Relaxed surfaces of CaMgO2 (Pmmn)

Miller indices refer to the conventional cell with roughly a = 3.1 Å, b = 4.6 Å, c = 6.4 Å. A slab's termination, or an adsorbate's site, needn't be the most stable one. Unless it was free, the lattice is the bulk crystal's, which may come from another functional.

A (010) slab (6 Ca, 6 Mg and 12 O atoms), relaxed in r2SCAN:
24
Lattice="3.1481 0 0 0 6.3978 0 0 0 26.516" pbc="T T F"
Ca 0.787 0.822 7.458
O 2.361 5.454 7.535
O 2.361 2.534 7.624
Mg 0.787 3.964 7.703
O 0.787 0.932 9.779
Mg 2.361 2.438 9.792
O 0.787 3.867 9.844
Ca 2.361 5.566 9.828
Ca 0.787 0.868 12.11
O 2.361 2.542 12.104
Mg 0.787 3.942 12.095
O 2.361 5.465 12.116
O 0.787 0.933 14.4
Mg 2.361 2.456 14.421
O 0.787 3.855 14.412
Ca 2.361 5.529 14.406
Ca 0.787 0.832 16.688
O 2.361 2.531 16.672
Mg 0.787 3.96 16.724
O 2.361 5.466 16.737
Mg 2.361 2.434 18.813
O 0.787 3.864 18.892
O 0.787 0.944 18.981
Ca 2.361 5.576 19.058

A (102) slab (10 Ca, 10 Mg and 20 O atoms), relaxed in r2SCAN:
40
Lattice="4.5984 0 0 0 8.9763 0 0 0 24.1997" pbc="T T F"
Ca 3.449 4.477 7.426
O 1.15 4.363 7.512
Ca 1.15 6.919 7.538
O 3.449 2.154 7.573
O 1.15 0.18 7.742
Mg 1.15 2.207 7.732
O 3.449 6.945 7.655
Mg 3.449 0.106 7.794
Mg 1.15 0.03 9.843
O 1.15 2.225 9.809
Ca 3.449 2.328 9.845
Ca 1.15 4.642 9.844
O 3.449 8.957 9.8
O 3.449 4.693 9.868
Mg 3.449 6.842 9.851
O 1.15 6.925 9.89
O 3.449 6.736 11.998
Mg 1.15 6.806 12.041
O 1.15 8.967 11.993
Ca 3.449 0.067 12.06
Ca 1.15 2.429 12.14
O 3.449 2.505 12.206
O 1.15 4.736 12.202
Mg 3.449 4.666 12.159
O 3.449 4.547 14.309
Mg 1.15 4.63 14.348
O 1.15 6.779 14.331
Ca 1.15 0.168 14.355
O 3.449 0.271 14.391
O 1.15 2.515 14.399
Mg 3.449 2.466 14.356
Ca 3.449 6.83 14.355
Mg 1.15 2.389 16.405
Mg 3.449 0.289 16.467
O 3.449 2.316 16.458
O 1.15 4.527 16.545
O 1.15 0.342 16.627
Ca 3.449 4.553 16.661
O 3.449 7.109 16.688
Ca 1.15 6.995 16.773
